Relaxed structures: amorphous SiO2/HfO2 with an oxide layer of 50% Ba and 50% Sm

Each slab has the added oxide between SiO2 below and HfO2 above. Learned potentials melted, quenched and relaxed it. DFT then relaxed only its middle, for up to 12 steps.

A slab (Ba4Hf24O106Si24Sm4), relaxed in r2SCAN:
162
Lattice="10.5 0 0 0 10.5 0 0 0 30" pbc="T T F"
O 7.487 4.775 5.43
O 4.785 4.361 5.539
O 6.222 2.207 5.702
O 2.153 3.563 5.899
O 9.976 4.324 5.863
O 9.567 6.902 5.895
Si 6.265 3.812 5.988
O 1.538 8.068 6.115
O 0.274 1.742 6.189
Si 8.825 5.439 6.193
O 9.984 9.557 6.284
O 6.051 10.086 6.262
O 8.296 1.01 6.356
Si 0.625 3.317 6.433
Si 3.409 4.463 6.422
O 2.889 5.972 6.444
O 4.306 8.141 6.519
Si 10.488 8.053 6.633
Si 6.728 1.001 6.686
Si 9.77 0.587 6.777
Si 2.859 7.511 6.884
Si 5.507 8.925 7.265
O 6.395 3.799 7.609
O 8.242 5.737 7.679
O 6.797 7.999 7.703
O 0.604 3.731 7.987
O 3.838 4.085 7.956
O 6.477 1.127 8.314
O 0.049 7.833 8.285
O 9.853 0.628 8.383
Si 7.15 6.618 8.496
O 2.609 7.785 8.467
Si 5.287 4.387 8.618
O 4.895 9.647 8.584
O 5.663 5.964 8.684
Si 1.282 8.204 9.3
Si 5.711 0.225 9.484
O 8.845 3.419 9.514
Si 10.497 3.485 9.471
O 1.206 9.805 9.655
Si 0.137 0.505 9.758
O 0.641 2.055 10.047
O 5.919 3.664 9.979
O 7.705 6.773 10.006
O 6.975 10.114 10.341
Si 7.513 3.428 10.486
O 0.522 4.621 10.476
O 4.679 0.844 10.555
O 1.187 7.252 10.569
O 9.527 0.213 10.871
Si 7.983 0.43 11.301
O 7.535 2.011 11.277
Si 1.272 5.844 11.357
Si 7.332 6.257 11.526
O 7.669 4.615 11.576
O 2.711 5.326 11.783
O 3.15 9.357 11.774
O 5.797 6.441 11.93
Si 4.007 0.206 12.001
O 0.282 6.016 12.631
O 8.316 6.963 12.563
O 3.263 1.481 12.693
Ba 1.087 2.891 12.755
Ba 4.728 3.838 12.84
O 8.097 10.457 12.837
Sm 4.298 7.794 12.923
O 5.233 10.103 12.905
O 10.185 8.607 13.185
Si 9.724 7.017 13.408
Si 9.498 9.999 13.687
O 0.081 0.701 13.8
O 3.928 5.917 14.575
O 2.233 3.775 14.751
O 9.609 6.597 14.914
Sm 6.455 10.113 14.892
O 5.184 8.248 15.011
O 8.725 9.756 15.064
O 5.941 1.885 15.218
Sm 1.922 0.399 15.445
Si 3.273 4.705 15.536
O 2.403 8.751 15.661
Ba 8.732 2.04 16.118
O 4.455 3.707 16.073
Hf 3.821 7.508 16.236
Si 4.971 2.2 16.494
O 3.755 1.069 16.619
Ba 10.144 8.335 16.652
O 0.232 0.532 16.77
O 2.926 5.701 16.769
O 7.097 0.273 16.901
O 5.481 2.207 18.071
O 4.685 7.414 18.057
O 8.583 7.015 18.432
O 8.545 4.341 18.508
O 1.782 7.111 18.536
O 8.841 1.711 18.567
O 1.781 1.757 18.631
O 1.842 9.75 18.591
O 1.876 4.42 18.71
O 5.266 4.836 18.678
O 8.876 9.693 18.697
O 5.222 10.005 18.737
Hf 3.443 0.543 18.844
Hf 7.114 0.457 18.833
Sm 10.496 5.689 18.797
Hf 0.094 0.561 18.913
Hf 7.074 5.706 18.945
Hf 3.385 5.814 18.939
Hf 8.769 3.072 20.146
Hf 5.294 3.245 20.07
Hf 8.693 8.329 20.139
Hf 1.722 8.39 20.145
Hf 5.148 8.489 20.107
O 3.7 1.999 20.21
O 6.934 2.022 20.241
Hf 1.798 3.097 20.169
O 6.794 7.234 20.201
O 10.441 7.298 20.345
O 0.019 1.983 20.394
O 3.531 7.235 20.407
O 10.451 4.442 20.604
O 3.55 4.505 20.608
O 7.064 4.552 20.599
O 7.021 9.717 20.57
O 0.098 9.793 20.59
O 3.458 9.796 20.579
O 1.761 3.36 22.261
O 5.263 3.357 22.259
O 8.758 3.359 22.258
O 1.765 8.61 22.265
O 5.258 8.608 22.258
O 8.76 8.608 22.261
O 1.76 0.638 22.457
O 5.258 0.636 22.457
O 8.76 0.635 22.455
O 1.761 5.888 22.455
O 5.261 5.886 22.453
O 8.761 5.887 22.455
Hf 0.01 4.775 22.742
Hf 3.51 4.774 22.741
Hf 7.01 4.774 22.742
Hf 0.01 10.025 22.746
Hf 3.509 10.023 22.746
Hf 7.008 10.024 22.743
Hf 1.76 2.111 23.845
Hf 5.26 2.111 23.846
Hf 8.759 2.111 23.843
Hf 1.762 7.359 23.847
Hf 5.261 7.36 23.843
Hf 8.761 7.36 23.846
O 0.007 3.407 24.216
O 3.511 3.406 24.217
O 7.01 3.408 24.219
O 0.009 8.656 24.221
O 3.513 8.655 24.223
O 7.008 8.657 24.218
O 0.009 0.966 24.27
O 3.508 0.964 24.272
O 7.01 0.965 24.268
O 0.011 6.214 24.269
O 3.512 6.213 24.268
O 7.011 6.215 24.267

A slab (Ba4Hf24O106Si24Sm4), relaxed in r2SCAN:
162
Lattice="10.5 0 0 0 10.5 0 0 0 30" pbc="T T F"
O 8.751 1.072 5.467
O 0.899 1.515 5.584
O 9.747 3.645 5.675
O 7.981 8.925 5.745
O 6.188 0.344 5.945
O 3.649 1.097 5.999
O 9.071 6.394 5.951
Si 9.928 2.061 6.055
Si 7.746 10.481 6.184
O 7.373 4.471 6.324
Si 8.949 4.845 6.456
Si 2.13 1.106 6.582
Si 8.864 7.868 6.626
O 10.311 8.581 6.705
Si 5.07 1.144 6.797
O 5.533 2.681 6.964
O 1.906 10.106 7.159
Si 6.373 3.944 7.474
O 9.815 1.931 7.684
O 2.064 2.247 7.716
O 8.029 0.079 7.79
O 5.334 5.141 7.815
Si 0.784 9.171 7.842
O 9.45 4.824 8.013
O 8.181 7.773 8.111
O 4.922 0.519 8.297
O 1.421 7.861 8.528
Si 9.256 0.728 8.623
O 7.304 3.575 8.768
O 10.433 10.126 8.854
O 3.167 4.187 8.964
Si 4.35 5.271 9.084
Si 2.384 2.801 9.179
O 3.718 6.763 9.163
Si 8.473 4.591 9.296
Si 7.559 7.653 9.598
O 6.033 8.178 9.607
Si 2.504 7.639 9.706
Si 4.764 1.08 9.808
O 7.572 5.949 9.921
O 3.328 9.018 9.938
O 8.754 1.29 10.014
O 3.267 1.69 9.995
O 1.036 2.95 10.006
O 5.785 2.223 10.233
O 9.428 4.304 10.512
O 5.16 5.158 10.484
Si 4.851 8.836 10.54
O 8.393 8.325 10.765
O 5.155 10.396 10.835
O 1.873 6.993 11.035
Si 0.124 3.488 11.218
Si 6.499 5.377 11.386
Si 8.906 1.173 11.631
O 7.102 3.899 11.615
Si 6.287 2.489 11.77
O 4.754 7.995 11.871
O 10.018 2.26 12.064
O 9.501 10.276 12.072
O 7.449 1.442 12.235
O 0.971 4.397 12.19
Si 9 8.735 12.261
O 10.418 7.979 12.361
Si 1.403 7.454 12.537
O 6.67 6.239 12.642
O 5.124 2.56 12.828
O 2.498 8.547 13.064
Ba 3.11 0.956 13.25
Si 4.121 8.174 13.368
O 8.104 8.585 13.525
O 1.365 6.357 13.724
Si 0.974 4.737 13.805
O 4.34 6.828 14.143
O 4.735 9.415 14.144
O 2.301 4.112 14.445
O 10.105 4.421 14.543
Ba 5.884 4.089 14.797
Sm 6.695 7.776 15.076
O 1.992 0.966 15.332
Sm 2.87 6.41 15.894
Ba 10.429 10.14 16.211
Sm 2.338 2.926 16.331
O 4.518 2.136 16.432
O 7.819 6.301 16.442
O 4.154 4.697 16.584
O 7.664 8.954 16.63
Sm 9.481 4.649 16.703
O 4.762 7.505 16.788
O 0.921 5.692 16.868
O 1.796 8.258 16.911
Ba 4.162 10.113 16.851
O 7.131 2.937 17.258
O 0.317 2.788 17.366
Hf 5.057 3.367 17.878
Hf 8.085 7.689 18.071
O 9.879 8.67 18.22
Hf 0.93 7.269 18.381
O 6.352 0.281 18.567
O 2.318 0.659 18.574
O 5.913 5.232 18.565
O 9.58 6.11 18.648
Hf 4.691 6.926 18.645
O 9.619 0.863 18.799
O 2.738 6.257 18.777
Hf 7.637 1.795 18.914
O 3.146 3.401 18.851
Hf 0.875 1.948 19.091
O 6.35 7.908 19.083
O 4.059 8.739 19.468
O 5.916 2.787 19.693
O 8.406 3.554 19.758
O 1.134 8.701 20.005
O 0.831 3.6 20.191
Hf 2.605 4.806 20.218
O 8.195 8.734 20.172
Hf 6.249 9.716 20.21
Hf 9.823 9.768 20.155
Hf 2.754 10.024 20.243
Hf 9.717 4.956 20.328
Hf 6.468 4.577 20.358
O 7.818 0.699 20.742
O 4.517 5.608 20.708
O 0.975 6.021 20.723
O 4.502 0.425 20.815
O 0.925 0.706 20.789
O 7.956 5.882 20.826
O 2.711 4.678 22.408
O 6.212 4.679 22.405
O 9.719 4.685 22.41
O 2.713 9.93 22.403
O 6.217 9.928 22.404
O 9.711 9.935 22.405
O 2.714 1.956 22.6
O 6.216 1.955 22.599
O 9.714 1.963 22.596
O 2.714 7.205 22.602
O 6.216 7.205 22.6
O 9.716 7.211 22.599
Hf 0.962 0.844 22.886
Hf 4.464 0.842 22.887
Hf 7.966 0.843 22.889
Hf 0.964 6.092 22.894
Hf 4.464 6.092 22.891
Hf 7.966 6.094 22.89
Hf 2.713 3.427 23.991
Hf 6.215 3.427 23.989
Hf 9.715 3.429 23.991
Hf 2.715 8.678 23.988
Hf 6.216 8.678 23.989
Hf 9.715 8.681 23.989
O 0.962 2.279 24.415
O 4.465 2.279 24.413
O 7.966 2.28 24.417
O 0.965 4.722 24.37
O 4.463 4.72 24.363
O 7.962 4.721 24.361
O 0.965 7.532 24.418
O 4.465 7.53 24.414
O 7.966 7.53 24.416
O 0.963 9.973 24.358
O 4.464 9.971 24.36
O 7.963 9.971 24.364

A slab (Ba4Hf24O106Si24Sm4), relaxed in r2SCAN:
162
Lattice="10.5 0 0 0 10.5 0 0 0 30" pbc="T T F"
O 8.5 3.417 5.055
O 6.526 1.433 5.573
Si 7.221 2.867 5.975
O 3.839 0.305 6.143
O 5.876 3.805 6.187
Si 9.366 3.855 6.444
Si 5.399 0.698 6.54
O 9.153 5.465 6.597
O 0.466 3.497 6.664
O 6.089 9.77 6.807
O 1.533 9.385 6.994
Si 2.679 0.043 7.291
O 8.234 2.994 7.327
O 3.312 3.668 7.288
O 7.688 7.738 7.385
O 1.906 1.447 7.523
Si 4.943 3.433 7.498
Si 1.785 3.06 7.59
O 5.182 1.82 7.73
Si 8.811 6.591 7.718
O 10.291 7.312 7.91
Si 6.584 8.789 7.975
Si 1.046 8.331 8.173
O 2.461 7.602 8.616
O 5.242 8.067 8.597
O 3.459 9.999 8.637
O 5.672 4.279 8.678
O 8.081 5.749 8.915
O 7.314 9.8 9.024
O 1.367 3.552 9.086
Si 3.756 8.474 9.169
O 0.505 9.265 9.387
O 9.861 1.18 9.589
O 9.473 3.87 9.895
O 3.44 4.485 9.995
Si 4.999 4.564 10.133
Si 8.669 5.215 10.31
Si 10.393 10.334 10.37
Si 9.242 2.38 10.468
Si 1.982 4.097 10.467
O 5.37 6.006 10.636
O 7.649 2.172 10.749
Si 7.516 9.427 10.661
O 4.048 8.318 10.758
O 6.803 7.986 10.879
O 9.094 9.562 10.94
O 9.549 6.387 10.978
O 5.397 3.427 11.237
O 1.442 5.458 11.173
Si 5.319 7.433 11.361
O 0.936 0.332 11.52
O 1.969 2.857 11.492
O 7.627 4.716 11.48
Si 6.914 3.248 11.698
O 9.913 2.338 11.939
Si 0.244 6.116 12.066
O 6.96 10.136 12.06
Si 0.94 1.829 12.235
O 0.65 7.575 12.754
O 5.106 7.29 12.93
O 10.283 5.102 13.194
O 7.028 2.974 13.289
O 8.856 8.674 13.521
Si 7.586 9.713 13.53
O 1.263 1.909 13.767
Si 10.351 8.225 14.062
O 8.122 0.638 14.157
Ba 8.081 5.598 14.326
O 3.487 0.102 14.5
Si 7.248 1.949 14.539
O 6.534 9.138 14.586
Sm 4.335 8.492 14.658
Ba 1.88 4.889 14.902
O 0.536 9.38 14.979
O 5.788 1.498 15.075
O 10.184 6.999 15.121
Si 4.405 0.831 15.595
Sm 1.339 0.96 15.698
O 8.02 2.706 15.699
O 2.85 7.492 15.999
O 0.573 3.18 16.157
O 3.491 1.939 16.352
O 4.055 4.628 16.568
O 4.725 10.066 16.623
O 8.528 4.929 16.993
O 5.975 7.026 17
Sm 0.555 7.882 16.998
Ba 7.404 9.964 17.021
Hf 9.459 3.116 17.091
O 9.889 1.041 17.332
O 8.744 7.794 17.445
O 1.338 5.86 17.601
Sm 3.851 6.549 17.716
Hf 4.359 3.213 17.842
Hf 7.561 6.368 17.904
O 2.029 0.139 17.989
O 5.423 1.54 18.251
Hf 4.073 10.344 18.593
O 5.789 4.454 18.847
Hf 0.298 0.441 19.023
O 10.16 3.541 19.015
O 2.779 3.459 19.074
O 3.375 8.495 19.076
O 10.327 9.049 19.142
O 5.99 9.423 19.258
Hf 1.15 5.025 19.354
O 9.039 1.206 20.035
O 2.696 6.077 19.975
O 7.376 6.547 19.954
O 10.28 6.266 20.119
O 3.802 0.964 20.263
O 1.059 1.47 20.594
Ba 6.485 1.265 20.696
Hf 6.159 4.915 20.698
Hf 9.955 8.013 20.818
Hf 6.337 8.169 20.764
Hf 2.819 2.513 20.895
Hf 9.818 2.784 20.873
O 5.016 6.572 20.928
Hf 3.11 7.739 20.911
O 7.998 3.8 21.302
O 1.132 3.882 21.345
O 4.662 3.666 21.367
O 1.259 8.671 21.383
O 8.151 8.925 21.366
O 4.631 9.053 21.481
O 2.895 2.492 23.039
O 6.391 2.496 23.042
O 9.897 2.5 23.038
O 2.896 7.744 23.03
O 6.396 7.747 23.035
O 9.896 7.749 23.039
O 2.896 5.018 23.227
O 6.397 5.022 23.229
O 9.895 5.026 23.236
O 2.897 10.271 23.233
O 6.398 10.275 23.228
O 9.897 10.276 23.225
Hf 1.143 3.907 23.521
Hf 4.646 3.903 23.52
Hf 8.147 3.91 23.523
Hf 1.146 9.158 23.517
Hf 4.648 9.157 23.517
Hf 8.147 9.159 23.517
Hf 2.897 1.241 24.624
Hf 6.397 1.241 24.623
Hf 9.898 1.243 24.619
Hf 2.897 6.491 24.614
Hf 6.397 6.494 24.618
Hf 9.897 6.496 24.624
O 1.145 0.093 25.046
O 4.649 0.094 25.045
O 8.148 0.093 25.045
O 1.143 2.535 24.996
O 4.642 2.536 25
O 8.148 2.535 24.993
O 1.149 5.345 25.047
O 4.646 5.345 25.041
O 1.149 7.787 24.99
O 4.646 7.786 24.989
O 8.146 7.788 24.991
O 8.144 5.346 25.052

A slab (Ba4Hf24O106Si24Sm4), relaxed in r2SCAN:
162
Lattice="10.5 0 0 0 10.5 0 0 0 29" pbc="T T F"
O 8.848 3.365 5.033
O 1.021 2.878 5.053
O 9.662 0.844 5.184
O 3.728 3.622 5.219
O 1.872 5.429 5.24
O 8.934 8.699 5.181
O 8.555 5.945 5.263
O 5.6 1.878 5.521
O 6.349 4.383 5.515
Si 10.038 2.383 5.573
Si 2.183 3.877 5.649
Si 7.954 4.515 5.779
O 3.03 7.819 5.867
Si 8.817 10.15 5.916
Si 5.149 3.364 5.967
Si 9.135 7.288 5.982
O 4.617 9.996 6.036
O 7.244 10.468 6.032
Si 1.817 6.752 6.195
O 0.26 7.228 6.16
Si 5.798 0.552 6.412
Si 4.233 8.568 6.702
O 5.679 7.827 6.897
O 10.024 2.492 7.201
O 2.139 3.711 7.27
O 8.223 7.359 7.341
O 8.171 4.303 7.395
O 9.385 9.998 7.417
O 4.959 3.397 7.595
O 2.187 6.271 7.707
O 5.723 0.973 7.994
Si 9.48 3.697 8.143
Si 6.803 7.678 8.066
O 0.044 4.913 8.246
O 3.749 8.803 8.216
O 1.15 9.013 8.214
O 3.137 0.918 8.277
Si 1.66 4.864 8.302
Si 4.507 1.962 8.474
Si 10.202 9.527 8.698
Si 2.606 9.898 8.74
O 6.862 9.076 8.905
O 6.332 6.596 9.153
O 0.117 0.453 9.404
O 9.325 2.893 9.531
O 2.189 4.526 9.755
O 9.27 8.756 9.802
O 8.111 0.642 10.008
O 4.512 2.348 10.023
Si 9.539 1.42 10.132
Si 7.815 9.565 10.105
O 8.352 5.323 10.313
O 2.673 9.743 10.333
O 5.513 4.695 10.466
Si 6.849 5.708 10.508
Ba 4.011 7.182 10.675
Si 4.775 3.453 11.199
Si 1.961 4.59 11.398
O 10.061 1.524 11.647
O 7.301 9.23 11.587
O 4.912 10.282 11.593
Ba 9.915 6.764 11.744
O 0.49 3.981 11.807
O 1.937 6.133 11.767
O 3.341 3.864 11.871
O 6.579 6.562 11.86
Si 3.274 10.122 11.856
O 5.721 2.964 12.383
O 2.614 0.888 12.498
Si 9.979 2.883 12.545
O 8.374 3.231 12.565
O 3.074 8.7 12.615
Si 6.207 10.034 12.555
O 6.972 0.876 13.04
Si 7.032 2.522 13.238
O 5.772 9.086 13.784
O 0.009 2.632 14.007
O 9.268 7.721 13.993
Sm 7.041 7.19 14.06
Sm 1.471 0.932 14.462
Sm 3.58 8.022 14.703
O 6.941 2.86 14.78
O 5.182 6.341 14.886
O 3.18 10.063 15.43
O 0.25 9.912 15.484
Ba 5.271 1.08 15.901
O 2.79 6.175 15.879
Hf 9.481 8.416 15.863
O 3.765 3.249 16.002
O 7.977 6.677 16.1
O 7.788 9.544 16.149
Ba 9.197 2.966 16.278
Hf 4.425 5.057 16.256
O 1.233 1.807 16.522
O 0.697 7.791 16.966
Sm 1.888 9.97 17.363
O 0.819 4.643 17.643
Hf 1.889 6.413 17.739
Hf 2.228 2.97 17.762
O 8.765 0.988 17.942
O 5.781 5.42 17.858
O 3.266 8.08 17.906
O 3.338 1.254 18.01
Hf 7.601 6.403 18.013
O 8.912 8.155 17.998
O 8.673 4.726 18.059
O 3.342 4.791 18.055
Hf 7.602 9.823 18.134
O 5.824 0.163 18.35
O 6.382 8.037 18.731
O 0.718 2.645 19.148
O 5.816 2.902 19.238
O 0.583 9.925 19.239
Hf 10.056 4.576 19.431
Hf 4.642 1.297 19.529
Hf 4.739 4.518 19.545
O 0.801 6.513 19.507
Hf 4.537 8.213 19.46
Hf 9.88 1.194 19.563
Hf 10.125 8.153 19.604
O 3.381 3.017 19.991
O 3.841 6.436 20.047
O 8.716 6.446 19.973
O 8.619 9.874 20.026
O 8.894 2.946 20.087
O 3.697 9.937 20.061
O 4.711 1.189 21.676
O 9.958 1.187 21.656
O 4.709 4.688 21.675
O 9.958 4.681 21.66
O 4.711 8.183 21.674
O 9.959 8.187 21.658
O 2.183 1.185 21.863
O 7.429 1.183 21.86
O 2.184 4.682 21.865
O 7.429 4.684 21.853
O 2.185 8.187 21.864
O 7.43 8.182 21.85
Hf 8.547 2.934 22.138
Hf 8.549 6.433 22.138
Hf 8.547 9.933 22.137
Hf 3.301 2.933 22.161
Hf 3.301 6.435 22.158
Hf 3.299 9.936 22.157
Hf 0.706 1.183 23.246
Hf 0.71 4.681 23.248
Hf 0.71 8.184 23.245
Hf 5.965 1.182 23.257
Hf 5.966 4.683 23.254
Hf 5.967 8.181 23.253
O 4.671 2.937 23.634
O 9.916 2.933 23.613
O 4.67 6.435 23.634
O 9.917 6.434 23.612
O 4.67 9.936 23.629
O 9.914 9.939 23.611
O 1.858 2.931 23.682
O 7.114 2.934 23.671
O 1.856 6.434 23.675
O 7.115 6.433 23.669
O 1.855 9.934 23.678
O 7.114 9.928 23.671

A slab (Ba4Hf24O106Si24Sm4), relaxed in r2SCAN:
162
Lattice="10.5 0 0 0 10.5 0 0 0 29" pbc="T T F"
O 0.058 4.29 5.05
O 0.013 8.662 5.042
O 8.322 10.027 5.12
O 9.067 2.102 5.158
O 1.52 6.485 5.292
O 8.272 7.332 5.315
O 6.614 1.457 5.439
O 2.605 4.09 5.415
O 2.578 8.879 5.381
O 8.034 4.657 5.512
Si 9.26 3.594 5.718
Si 9.034 8.709 5.691
Si 8.101 0.973 5.794
Si 1.323 4.971 5.789
Si 1.286 8.006 5.77
O 4.821 10.1 5.805
O 4.25 2.17 5.898
O 4.728 7.453 5.936
O 4.949 4.838 6.237
Si 3.943 8.838 6.231
Si 5.319 1.043 6.295
Si 3.852 3.66 6.327
Si 8.076 6.075 6.319
Si 5.199 6.271 6.941
O 6.773 6.34 7.202
O 9.481 3.463 7.336
O 9.126 8.83 7.315
O 8.233 0.871 7.417
O 1.112 4.947 7.417
O 9.29 6.03 7.4
O 1.049 8.034 7.382
O 3.565 8.89 7.81
O 5.707 0.946 7.885
O 3.523 3.583 7.887
Si 10.117 4.784 8.04
Si 10.39 8.672 8.318
O 4.507 6.543 8.389
Si 7.152 0.854 8.636
O 1.491 1.993 8.664
O 0.447 10.111 8.794
Si 4.214 8.007 9.008
Si 2.806 2.868 9.156
O 5.76 8.355 9.24
O 7.458 10.116 9.549
O 7.477 2.111 9.601
O 10.145 4.748 9.624
Si 0.871 0.864 9.706
O 9.716 8.003 9.667
O 3.983 1.921 9.794
Ba 6.126 4.486 9.814
O 2.513 4.037 10.221
O 3.405 7.89 10.347
Si 6.333 9.322 10.383
O 10.041 1.49 10.455
O 2.136 0.434 10.67
O 5.026 10.196 10.811
O 8.384 6.183 10.942
Si 3.753 0.801 10.994
Si 8.515 1.951 10.956
Si 9.422 4.908 11.078
Si 8.845 7.797 11.09
O 8.429 3.607 11.226
O 7.301 8.464 11.349
Si 3.115 4.546 11.684
O 4.717 4.573 11.67
O 2.502 6.076 11.931
Si 3.142 7.586 11.942
O 7.881 1.166 12.143
O 3.949 1.333 12.442
O 10.218 4.999 12.411
O 9.655 8.198 12.373
O 2.176 8.67 12.495
O 2.407 3.738 12.86
O 4.52 7.555 12.86
Sm 0.581 9.305 13.849
Ba 7.461 4.442 13.946
Sm 1.154 5.36 14.05
Ba 6.872 10.019 14.132
Sm 3.127 2.108 14.335
Si 4.479 7.174 14.476
O 3.29 6.118 14.789
O 2.019 0.27 14.896
O 5.968 6.687 14.915
O 9.427 10.43 14.86
O 0.715 7.476 15.179
O 4.807 0.797 15.293
O 1.716 3.7 15.433
O 4.064 8.449 15.44
O 8.565 2.761 15.48
O 9.452 5.352 15.517
Hf 9.156 1.118 16.349
O 7.945 8.043 16.349
Hf 3.447 10.247 16.283
Hf 9.744 7.069 16.476
O 6.857 4.544 16.559
O 7.405 0.177 16.736
Sm 2.69 6.867 16.93
O 3.078 1.784 17.007
Hf 6.617 6.534 16.952
Hf 8.733 4.047 17.158
Hf 1.944 3.295 17.277
O 0.111 2.406 17.354
O 1.846 9.046 17.393
O 4.822 6.451 17.623
O 3.18 4.739 17.742
O 0.597 6.114 17.691
Ba 5.688 1.992 17.929
O 8.42 5.941 17.978
O 8.21 2.368 18.137
O 4.405 9.991 18.052
Hf 7.83 9.428 18.231
O 9.632 0.123 18.279
O 9.524 8.129 18.445
O 6.542 7.957 18.706
Hf 0.695 9.269 18.917
O 9.872 4.107 19.14
Hf 9.858 1.998 19.32
Hf 4.364 5.401 19.399
Hf 9.926 6.173 19.455
O 6.713 0.031 19.562
Hf 4.955 8.981 19.6
O 1.245 0.475 19.744
O 6.097 4.265 19.688
O 3.782 7.338 19.82
O 0.966 7.543 19.968
O 2.83 4.328 20.108
O 8.569 1.737 20.87
O 3.68 9.944 21.039
O 0.55 2.327 21.067
O 0.346 5.471 21.233
O 8.601 6.537 21.274
O 8.773 9.368 21.33
O 5.184 5.751 21.39
O 6.088 9.126 21.471
Hf 1.692 3.92 21.636
Hf 7.118 0.471 21.739
Hf 1.977 0.575 21.671
Hf 6.676 4.233 21.657
O 5.981 2.311 21.811
Hf 1.583 7.182 21.893
O 1.125 9.151 22.007
O 3.004 2.471 22.163
Hf 7.255 7.655 22.419
Hf 9.675 2.156 22.581
O 2.619 5.377 22.642
O 8.309 3.651 22.703
Hf 9.464 5.464 22.799
Hf 4.463 9.291 22.874
Hf 9.848 9.435 23.04
O 7.186 5.727 23.105
O 3.167 7.705 23.1
O 8.498 0.613 23.247
O 0.496 0.707 23.192
Hf 4.59 2.062 23.244
O 0.271 3.844 23.224
Hf 4.474 5.964 23.205
O 0.047 7.124 23.285
O 3.268 0.353 23.404
O 5.782 0.372 23.365
O 5.552 7.677 23.638
O 4.921 4.012 23.719
O 8.314 8.413 23.811

A slab (Ba4Hf24O106Si24Sm4), relaxed in r2SCAN:
162
Lattice="10.5 0 0 0 10.5 0 0 0 29" pbc="T T F"
O 4.976 3.59 5.197
O 7.311 4.863 5.248
O 5.118 6.359 5.257
O 6.064 8.851 5.309
O 5.819 0.955 5.398
O 8.28 0.032 5.529
O 8.697 2.614 5.503
O 0.345 1.408 5.575
O 3.318 1.573 5.675
Si 5.746 4.946 5.713
Si 4.845 2.131 5.948
O 3.46 8.271 5.912
Si 6.719 10.214 5.933
O 9.864 5.05 6.006
Si 5.002 7.804 5.986
Si 9.296 1.217 6.079
Si 8.514 4.124 6.06
Si 1.825 1.175 6.253
O 1.703 10.051 6.258
O 1.164 7.209 6.464
Si 2.095 8.552 6.738
Si 0.31 5.913 7.038
O 5.679 4.941 7.346
O 1.847 2.175 7.541
O 5.481 2.404 7.458
O 7.958 3.794 7.557
O 5.318 7.782 7.586
O 6.62 9.999 7.571
O 9.252 0.925 7.708
O 1.253 4.799 7.77
Si 6.4 3.652 8.03
O 9.771 6.56 8.063
O 2.117 8.838 8.337
Si 1.799 3.466 8.519
Si 5.643 9.071 8.52
O 8.858 8.914 8.737
O 4.357 10.012 8.838
O 3.304 3.953 8.982
Si 9.105 0.045 9.066
Si 9.13 7.388 9.293
Si 2.978 9.497 9.538
O 6.375 3.474 9.584
O 7.788 6.48 9.671
O 1.011 2.844 9.798
O 10.471 0.327 9.887
O 8.004 0.798 10.012
O 5.148 5.873 9.998
O 6.182 8.762 9.993
O 2.42 0.373 10.173
Si 3.845 4.882 10.197
Si 1.106 1.319 10.487
O 10.088 7.441 10.579
O 2.584 5.761 10.67
Si 6.606 6.135 10.72
O 3.082 8.389 10.737
Si 5.967 3.385 11.126
O 4.379 3.773 11.329
Si 7.588 0.931 11.586
O 6.239 1.894 11.594
O 6.838 4.725 11.629
Si 6.19 8.858 11.646
Si 2.842 7.034 11.709
O 6.616 7.276 11.874
O 1.23 1.622 12.035
O 7.398 9.887 12.036
Si 10.319 7.748 12.204
Ba 9.736 4.281 12.549
O 1.443 7.36 12.458
O 4.976 9.296 12.54
O 8.513 1.761 12.627
O 10.334 9.285 12.614
O 3.889 6.579 12.784
Sm 2.082 10.01 12.983
O 9.44 6.753 13.073
Sm 2.868 2.916 13.45
O 3.746 0.979 13.458
Ba 6.066 5.94 14.119
O 6.59 1.157 14.35
Si 7.945 2.006 14.26
O 0.839 3.566 14.252
O 7.881 3.616 14.475
Hf 5.121 10.24 14.512
O 4.603 3.801 14.591
O 1.12 0.387 14.751
O 3.277 9.211 14.847
O 9.116 1.367 15.155
Ba 9.308 9.155 15.17
O 6.293 8.778 15.284
Hf 0.437 2.199 15.705
Ba 2.512 6.748 15.738
O 2.559 2.24 15.853
O 7.746 6.582 15.971
Hf 2.488 0.001 16.27
O 4.492 0.626 16.267
Hf 4.503 2.821 16.274
O 1.178 8.765 16.622
Sm 8.07 4.5 16.832
O 10.014 3.397 16.992
O 4.649 7.09 16.998
Hf 6.486 7.753 17.034
O 6.32 2.798 17.261
O 0.808 0.882 17.378
O 4.02 4.32 17.394
O 9.253 9.24 17.893
O 6.538 5.937 18.213
O 6.372 9.357 18.319
O 2.86 9.806 18.328
O 9.409 5.949 18.396
O 2.413 6.145 18.405
Hf 0.709 9.494 18.478
Hf 4.447 5.76 18.74
Sm 9.89 2.339 19.035
Hf 6.406 2.494 19.23
O 7.994 3.792 19.183
O 7.868 1.122 19.283
Hf 0.713 5.968 19.28
Hf 4.558 9.508 19.293
Hf 8.232 9.654 19.496
Hf 7.882 5.873 19.72
O 10.41 0.296 19.842
O 5.237 0.814 19.833
O 4.865 7.601 19.811
O 0.424 7.873 19.816
O 0.377 4.153 19.924
O 5.365 4.22 19.852
O 7.73 7.768 19.938
O 3.932 2.436 21.479
O 9.183 2.432 21.478
O 3.934 5.929 21.474
O 9.182 5.934 21.474
O 3.932 9.445 21.471
O 9.18 9.444 21.47
O 1.207 2.434 21.677
O 6.458 2.431 21.668
O 1.204 5.931 21.671
O 6.456 5.927 21.674
O 1.205 9.436 21.667
O 6.454 9.431 21.671
Hf 0.089 0.684 21.962
Hf 5.339 0.681 21.96
Hf 0.091 4.181 21.965
Hf 5.339 4.178 21.965
Hf 0.092 7.684 21.958
Hf 5.345 7.679 21.961
Hf 2.676 2.433 23.065
Hf 7.922 2.429 23.06
Hf 2.677 5.931 23.056
Hf 7.927 5.928 23.059
Hf 2.676 9.436 23.055
Hf 7.927 9.433 23.056
O 3.965 0.684 23.433
O 9.214 0.681 23.435
O 3.967 4.183 23.437
O 9.215 4.183 23.434
O 3.969 7.685 23.427
O 9.219 7.685 23.427
O 1.523 0.681 23.489
O 6.772 0.681 23.485
O 1.526 4.185 23.491
O 6.775 4.177 23.49
O 1.53 7.684 23.48
O 6.78 7.679 23.486
